Relaxed surfaces of IrNiSe2As2 (Pc)

Miller indices refer to the conventional cell with roughly a = 5.9 Å, b = 6.0 Å, c = 6.0 Å, beta = 90.0°. A slab's termination, or an adsorbate's site, needn't be the most stable one. Unless it was free, the lattice is the bulk crystal's, which may come from another functional.

A (100) slab (8 As, 4 Ir, 4 Ni and 8 Se atoms, net moment 0.8 μB), relaxed in r2SCAN with the first 12 atoms held:
24
Lattice="5.9423 0 0 0 5.9407 0 0 0 24.5976" pbc="T T F"
As 3.7 2.212 10.109
As 0.729 3.729 10.109
Ni 0.01 1.506 10.794
Ni 2.981 4.435 10.794
Se 2.316 0.783 11.5
Se 5.287 5.158 11.5
Se 5.315 2.168 13.098
Se 2.343 3.773 13.098
Ir 3.015 1.458 13.852
Ir 0.044 4.483 13.852
As 0.766 0.785 14.54
As 3.737 5.156 14.54
Se 5.148 2.19 7.156
Se 2.177 3.751 7.156
Ir 2.926 1.507 8.01
Ir 5.897 4.434 8.01
As 0.668 0.782 8.527
As 3.639 5.159 8.527
As 3.603 2.184 16.148
As 0.632 3.757 16.148
Ni 5.885 1.443 16.638
Ni 2.914 4.498 16.638
Se 2.099 0.714 17.467
Se 5.07 5.227 17.467

A (010) slab (16 As, 8 Ir, 8 Ni and 16 Se atoms), relaxed in r2SCAN:
48
Lattice="5.9423 0 0 -0.1098 11.8755 0 0 0 24.6846" pbc="T T F"
Se 2.282 0.808 7.186
As 0.817 3.803 7.211
Se 2.227 6.746 7.186
As 0.762 9.741 7.211
Ni 2.887 2.984 8.031
Ir 0.005 5.905 8.041
Ni 2.833 8.922 8.031
Ir -0.05 11.842 8.041
Se 5.219 2.31 8.426
Se 5.165 8.248 8.426
As 3.619 5.231 8.534
As 3.564 11.169 8.534
Se 2.222 2.252 10.198
As 0.649 5.131 10.167
Se 2.167 8.19 10.198
As 0.595 11.068 10.167
Ir 2.879 5.846 10.835
Ir 2.825 11.784 10.835
Ni 5.867 2.954 10.869
Ni 5.812 8.891 10.869
Se 5.232 0.658 11.523
Se 5.177 6.596 11.523
As 3.627 3.647 11.578
As 3.572 9.585 11.578
As 0.656 3.647 13.107
As 0.601 9.585 13.107
Se 2.261 0.658 13.162
Se 2.206 6.596 13.162
Ni 2.896 2.954 13.815
Ir 5.851 5.846 13.849
Ni 2.841 8.891 13.815
Ir 5.796 11.784 13.849
Se 5.193 2.252 14.486
As 3.621 5.131 14.518
Se 5.138 8.19 14.486
As 3.566 11.068 14.518
As 0.648 5.231 16.151
As 0.593 11.169 16.151
Se 2.248 2.31 16.259
Se 2.193 8.248 16.259
Ir 2.976 5.905 16.644
Ir 2.921 11.842 16.644
Ni 5.859 2.984 16.654
Ni 5.804 8.922 16.654
Se 5.253 0.808 17.499
As 3.788 3.803 17.474
Se 5.198 6.746 17.499
As 3.733 9.741 17.474
